Relaxed structures: In0.75Ga0.25As/GaAs0.4375Sb0.5625 on AlAs0.25Sb0.75(001)

Each layer is strained to the substrate's lattice, and an alloy is one quasirandom cell.

Bulk GaAs0.4375Sb0.5625, strained in its (001) plane (7 As, 16 Ga and 9 Sb atoms), relaxed in r2SCAN+rVV10:
32
Lattice="8.5419 0 0 0 8.5419 0 0 0 11.57" pbc="T T T"
Ga 0.095 0.011 0.627
Ga 4.258 4.149 0.643
Ga 0.025 4.267 0.551
Ga 4.161 0.112 0.71
As 2.1 0.044 2.103
Sb 6.427 0.031 2.123
Sb 2.11 4.247 2.12
Sb 6.441 4.235 2.126
Ga 2.125 6.517 3.478
Ga 2.039 2.047 3.587
Ga 6.401 6.409 3.621
Ga 6.534 2.127 3.722
As 0.069 2.115 5.092
Sb 4.234 2.116 5.087
Sb 0.048 6.421 5.084
Sb 4.208 6.426 5.087
Ga 0.104 0.105 6.537
Ga 0.116 4.161 6.514
Ga 4.156 0.004 6.643
Ga 4.143 4.266 6.608
As 2.096 0.026 8.019
Sb 6.434 0.028 7.994
As 2.097 4.24 8.011
Sb 6.43 4.244 7.994
Ga 2.04 6.403 9.323
Ga 2.115 2.134 9.406
Ga 6.533 6.423 9.473
Ga 6.405 2.119 9.556
As 0.031 2.124 10.819
As 4.224 2.117 10.812
As 0.056 6.421 10.823
Sb 4.246 6.414 10.824

A superlattice of the two layers (33 As, 29 Ga, 19 In and 15 Sb atoms), relaxed in r2SCAN:
96
Lattice="8.5419 0 0 0 8.5419 0 0 0 35.0965" pbc="T T T"
In 0.031 4.205 0.719
Ga 4.247 4.266 0.738
In 4.279 0.001 0.791
In 0.003 0.06 0.765
As 6.304 4.264 2.124
As 2.246 4.271 2.186
As 6.408 0.009 2.279
As 2.145 8.538 2.285
In 6.337 2.175 3.734
In 6.363 6.37 3.723
In 2.205 2.157 3.751
In 2.189 6.382 3.78
As 8.537 2.155 5.147
As 8.521 6.393 5.199
As 4.276 2.142 5.361
As 4.304 6.404 5.374
Ga 4.289 0.018 6.694
In 8.511 0.027 6.676
Ga 4.288 4.258 6.69
In 8.515 4.25 6.684
As 2.232 4.272 8.032
As 2.238 0.001 8.057
As 6.29 0.1 8.149
As 6.3 4.18 8.121
In 2.185 2.155 9.561
Ga 6.33 2.161 9.553
In 2.2 6.389 9.561
In 6.342 6.394 9.557
As 8.428 2.143 10.887
As 8.539 6.405 10.974
As 4.364 2.234 11.061
As 4.275 6.309 11.156
In 8.516 0.024 12.448
In 4.288 0.025 12.51
Ga 4.302 4.25 12.514
In 8.507 4.253 12.466
As 2.224 4.25 13.867
As 2.117 0.014 13.96
As 6.314 4.273 13.958
As 6.418 8.537 14.006
In 2.167 6.378 15.43
In 6.393 2.134 15.493
In 2.142 2.159 15.452
In 6.374 6.405 15.512
As 0.013 2.139 16.987
As 4.251 2.118 17.013
As 0.025 6.404 16.965
As 4.243 6.417 17.056
Ga 4.269 4.238 18.314
Ga 8.54 4.279 18.262
Ga 0.075 8.537 18.308
Ga 4.182 0.028 18.38
As 2.104 0.023 19.75
Sb 6.426 0.01 19.809
Sb 2.113 4.262 19.778
Sb 6.427 4.256 19.82
Ga 2.122 6.517 21.142
Ga 2.055 2.042 21.217
Ga 6.408 6.41 21.315
Ga 6.519 2.126 21.373
As 0.073 2.114 22.713
Sb 4.23 2.116 22.737
Sb 0.057 6.419 22.749
Sb 4.204 6.425 22.745
Ga 0.12 4.152 24.148
Ga 0.107 0.112 24.167
Ga 4.156 0.005 24.279
Ga 4.142 4.264 24.254
As 2.097 0.028 25.638
Sb 6.437 0.03 25.616
As 2.095 4.236 25.64
Sb 6.436 4.241 25.625
Ga 2.043 6.407 26.932
Ga 2.119 2.128 27.014
Ga 6.54 6.425 27.091
Ga 6.414 2.115 27.177
As 0.047 2.116 28.423
As 4.221 2.112 28.406
As 0.068 6.429 28.428
Sb 4.243 6.416 28.426
Ga 0.043 4.266 29.696
Ga 0.11 0.013 29.81
Ga 4.249 4.142 29.794
Ga 4.157 0.116 29.875
Sb 6.45 4.226 31.225
As 2.119 0.047 31.294
Sb 6.419 0.038 31.266
Sb 2.109 4.239 31.28
Ga 2.154 6.502 32.646
Ga 6.388 6.388 32.705
Ga 2.041 2.057 32.779
Ga 6.535 2.145 32.84
As 0.032 2.11 34.225
Sb 4.27 2.196 34.228
Sb 4.255 6.344 34.222
Sb 0.017 6.426 34.155
